Relaxed structures: Cu(111) on Sr-ended SrHfO3(101) (orthorhombic perovskite structure)

The metal film is strained to fit the substrate, and the learned potential PET-MAD placed it. DFT then relaxed the substrate's upper half and the film's two nearest planes, with the rest of the film rigid.

The substrate's slab alone (12 Hf, 36 O and 12 Sr atoms), relaxed in r2SCAN+rVV10:
60
Lattice="0 8.1393 0 -8.1563 0 0 0 0 30.3207" pbc="T T F"
O -6.122 2.038 5.5
O -1.865 6.107 5.634
O -4.033 4.129 5.71
O -4.033 8.087 5.711
Hf -6.05 0.064 5.914
Hf -6.05 4.012 5.914
Hf -2.015 4.103 5.939
Hf -2.015 8.111 5.939
O -8.111 0.047 6.132
O -2.011 2.037 6.118
O -8.111 4.029 6.132
O -6.13 6.108 6.062
Sr -4.105 6.106 7.646
Sr -8.143 6.106 7.68
O -5.844 0.319 7.849
Sr -8.049 2.038 7.773
O -5.843 3.756 7.849
Sr -3.907 2.037 7.861
O -2.255 4.36 7.866
O -2.254 7.851 7.866
O -1.764 2.035 9.518
O -5.722 6.105 9.631
O -8.105 4.385 9.659
O -8.106 7.824 9.66
Hf -6.075 0.005 9.916
Hf -1.977 0.008 9.923
Hf -6.074 4.066 9.915
Hf -1.978 4.063 9.923
O -6.416 2.035 10.115
O -4.029 0.301 10.154
O -4.029 3.768 10.154
O -2.215 6.104 10.237
Sr -4.144 6.105 11.825
Sr -0.018 6.105 11.783
O -1.747 0.316 11.933
O -1.747 3.755 11.933
O -6.29 4.372 11.94
O -6.291 7.838 11.941
Sr -3.909 2.035 11.977
Sr -8.016 2.035 12.051
O -5.757 2.035 13.694
O -1.584 6.105 13.735
O -4.02 4.447 13.787
O -4.02 7.763 13.787
Hf -1.986 0.013 14.013
Hf -6.056 4.091 14.027
Hf -1.986 4.058 14.013
Hf -6.056 8.119 14.027
O -8.094 0.373 14.178
O -2.408 2.035 14.175
O -8.094 3.698 14.178
O -6.368 6.105 14.372
Sr -4.003 6.105 15.809
Sr -0.236 6.105 15.838
Sr -4.096 2.036 15.936
O -5.875 0.348 16.026
Sr -7.787 2.035 15.951
O -5.875 3.724 16.026
O -2.112 4.402 16.007
O -2.112 7.808 16.007

The strained film alone (48 Cu atoms), relaxed in r2SCAN+rVV10:
48
Lattice="0 8.1393 0 -8.1563 0 0 0 0 30.3207" pbc="T T F"
Cu -7.331 0.242 18.329
Cu -3.253 0.242 18.329
Cu -5.292 1.598 18.329
Cu -1.214 1.598 18.329
Cu -7.331 2.955 18.329
Cu -3.253 2.955 18.329
Cu -5.292 4.311 18.329
Cu -1.214 4.311 18.329
Cu -7.331 5.668 18.329
Cu -3.253 5.668 18.329
Cu -5.292 7.024 18.329
Cu -1.214 7.024 18.329
Cu -4.862 0.242 20.349
Cu -0.783 0.242 20.349
Cu -6.901 1.599 20.349
Cu -2.823 1.599 20.349
Cu -4.862 2.956 20.349
Cu -0.783 2.956 20.349
Cu -6.901 4.312 20.349
Cu -2.823 4.312 20.349
Cu -4.862 5.669 20.349
Cu -0.783 5.669 20.349
Cu -6.901 7.025 20.349
Cu -2.823 7.025 20.349
Cu -6.455 0.243 22.379
Cu -2.377 0.243 22.379
Cu -4.416 1.599 22.379
Cu -0.338 1.599 22.379
Cu -6.455 2.956 22.379
Cu -2.377 2.956 22.379
Cu -4.416 4.313 22.379
Cu -0.338 4.313 22.379
Cu -6.455 5.669 22.379
Cu -2.377 5.669 22.379
Cu -4.416 7.026 22.379
Cu -0.338 7.026 22.379
Cu -7.815 0.243 24.435
Cu -3.737 0.243 24.435
Cu -5.776 1.599 24.435
Cu -1.698 1.599 24.435
Cu -7.815 2.956 24.435
Cu -3.737 2.956 24.435
Cu -5.776 4.313 24.435
Cu -1.698 4.313 24.435
Cu -7.815 5.669 24.435
Cu -3.737 5.669 24.435
Cu -5.776 7.026 24.435
Cu -1.698 7.026 24.435
